Relaxed structures: Ti3Re8Al

Biaxial strain was applied to Ti3Re8Al in the (0001) plane. Positive strain is tensile. The atoms and the rest of the lattice relaxed, so that the only stress is the imposed one.

Ti3Re8Al (P3m1), -3% biaxial strain in the (0001) plane, relaxed in r2SCAN (VASP):
{"group": "P3m1", "cell": {"a": 4.993, "c": 8.629}, "sites": [["Al", "1b", "1/3", "2/3", 0.8779], ["Re", "1c", "2/3", "1/3", 0.4363], ["Re", "1c", "2/3", "1/3", 0.9383], ["Re", "3d", 0.0102, 0.5051, 0.1895], ["Re", "3d", 0.3238, 0.1619, 0.6886], ["Ti", "1a", 0, 0, 0.0001], ["Ti", "1a", 0, 0, 0.3728], ["Ti", "1b", "1/3", "2/3", 0.5143]]}

Ti3Re8Al (P3m1), -3% biaxial strain in the (0001) plane, relaxed in PBEsol (VASP):
{"group": "P3m1", "cell": {"a": 4.974, "c": 8.593}, "sites": [["Al", "1b", "1/3", "2/3", 0.8783], ["Re", "1c", "2/3", "1/3", 0.4365], ["Re", "1c", "2/3", "1/3", 0.9384], ["Re", "3d", 0.0095, 0.5048, 0.1897], ["Re", "3d", 0.3243, 0.1622, 0.6884], ["Ti", "1a", 0, 0, 0.3726], ["Ti", "1a", 0, 0, 0.9999], ["Ti", "1b", "1/3", "2/3", 0.5142]]}

Ti3Re8Al (P3m1), -1.5% biaxial strain in the (0001) plane, relaxed in r2SCAN (VASP):
{"group": "P3m1", "cell": {"a": 5.071, "c": 8.5}, "sites": [["Al", "1b", "1/3", "2/3", 0.8769], ["Re", "1c", "2/3", "1/3", 0.4358], ["Re", "1c", "2/3", "1/3", 0.9389], ["Re", "3d", 0.0118, 0.5059, 0.1896], ["Re", "3d", 0.3224, 0.1612, 0.6886], ["Ti", "1a", 0, 0, 0.3746], ["Ti", "1a", 0, 0, 0.9997], ["Ti", "1b", "1/3", "2/3", 0.5136]]}

Ti3Re8Al (P3m1), -1.5% biaxial strain in the (0001) plane, relaxed in PBEsol (VASP):
{"group": "P3m1", "cell": {"a": 5.051, "c": 8.463}, "sites": [["Al", "1b", "1/3", "2/3", 0.8771], ["Re", "1c", "2/3", "1/3", 0.436], ["Re", "1c", "2/3", "1/3", 0.939], ["Re", "3d", 0.0111, 0.5056, 0.1899], ["Re", "3d", 0.323, 0.1615, 0.6883], ["Ti", "1a", 0, 0, 0.3742], ["Ti", "1a", 0, 0, 0.9995], ["Ti", "1b", "1/3", "2/3", 0.5137]]}

Ti3Re8Al (P3m1), +1.5% biaxial strain in the (0001) plane, relaxed in r2SCAN (VASP):
{"group": "P3m1", "cell": {"a": 5.225, "c": 8.255}, "sites": [["Al", "1b", "1/3", "2/3", 0.8751], ["Re", "1c", "2/3", "1/3", 0.4351], ["Re", "1c", "2/3", "1/3", 0.9398], ["Re", "3d", 0.015, 0.5075, 0.1896], ["Re", "3d", 0.3192, 0.1596, 0.6889], ["Ti", "1a", 0, 0, 0.3768], ["Ti", "1a", 0, 0, 0.9992], ["Ti", "1b", "1/3", "2/3", 0.5125]]}

Ti3Re8Al (P3m1), +1.5% biaxial strain in the (0001) plane, relaxed in PBEsol (VASP):
{"group": "P3m1", "cell": {"a": 5.205, "c": 8.215}, "sites": [["Al", "1b", "1/3", "2/3", 0.8751], ["Re", "1c", "2/3", "1/3", 0.4353], ["Re", "1c", "2/3", "1/3", 0.9399], ["Re", "3d", 0.0143, 0.5071, 0.1898], ["Re", "3d", 0.3198, 0.1599, 0.6886], ["Ti", "1a", 0, 0, 0.3761], ["Ti", "1a", 0, 0, 0.9995], ["Ti", "1b", "1/3", "2/3", 0.5129]]}

Ti3Re8Al (P3m1), +3% biaxial strain in the (0001) plane, relaxed in r2SCAN (VASP):
{"group": "P3m1", "cell": {"a": 5.302, "c": 8.143}, "sites": [["Al", "1b", "1/3", "2/3", 0.875], ["Re", "1c", "2/3", "1/3", 0.4352], ["Re", "1c", "2/3", "1/3", 0.9397], ["Re", "3d", 0.0162, 0.5081, 0.1896], ["Re", "3d", 0.3177, 0.1589, 0.6891], ["Ti", "1a", 0, 0, 0.377], ["Ti", "1a", 0, 0, 0.9989], ["Ti", "1b", "1/3", "2/3", 0.5123]]}

Ti3Re8Al (P3m1), +3% biaxial strain in the (0001) plane, relaxed in PBEsol (VASP):
{"group": "P3m1", "cell": {"a": 5.282, "c": 8.1}, "sites": [["Al", "1b", "1/3", "2/3", 0.8748], ["Re", "1c", "2/3", "1/3", 0.4356], ["Re", "1c", "2/3", "1/3", 0.9398], ["Re", "3d", 0.0156, 0.5078, 0.1898], ["Re", "3d", 0.3181, 0.1591, 0.6888], ["Ti", "1a", 0, 0, 0.3761], ["Ti", "1a", 0, 0, 0.9995], ["Ti", "1b", "1/3", "2/3", 0.5125]]}

Ti3Re8Al (P3m1), +3% biaxial strain in the (0001) plane, other dimensions held, relaxed in r2SCAN (VASP):
{"group": "P3m1", "cell": {"a": 5.302, "c": 8.375}, "sites": [["Al", "1b", "1/3", "2/3", 0.8757], ["Re", "1c", "2/3", "1/3", 0.4341], ["Re", "1c", "2/3", "1/3", 0.94], ["Re", "3d", 0.0153, 0.5077, 0.1898], ["Re", "3d", 0.3188, 0.1594, 0.6887], ["Ti", "1a", 0, 0, 0.3772], ["Ti", "1a", 0, 0, 0.9982], ["Ti", "1b", "1/3", "2/3", 0.5134]]}

Ti3Re8Al (P3m1), +3% biaxial strain in the (0001) plane, other dimensions held, relaxed in PBEsol (VASP):
{"group": "P3m1", "cell": {"a": 5.282, "c": 8.337}, "sites": [["Al", "1b", "1/3", "2/3", 0.8758], ["Re", "1c", "2/3", "1/3", 0.4344], ["Re", "1c", "2/3", "1/3", 0.9401], ["Re", "3d", 0.0145, 0.5073, 0.19], ["Re", "3d", 0.3195, 0.1597, 0.6884], ["Ti", "1a", 0, 0, 0.3762], ["Ti", "1a", 0, 0, 0.9985], ["Ti", "1b", "1/3", "2/3", 0.5138]]}
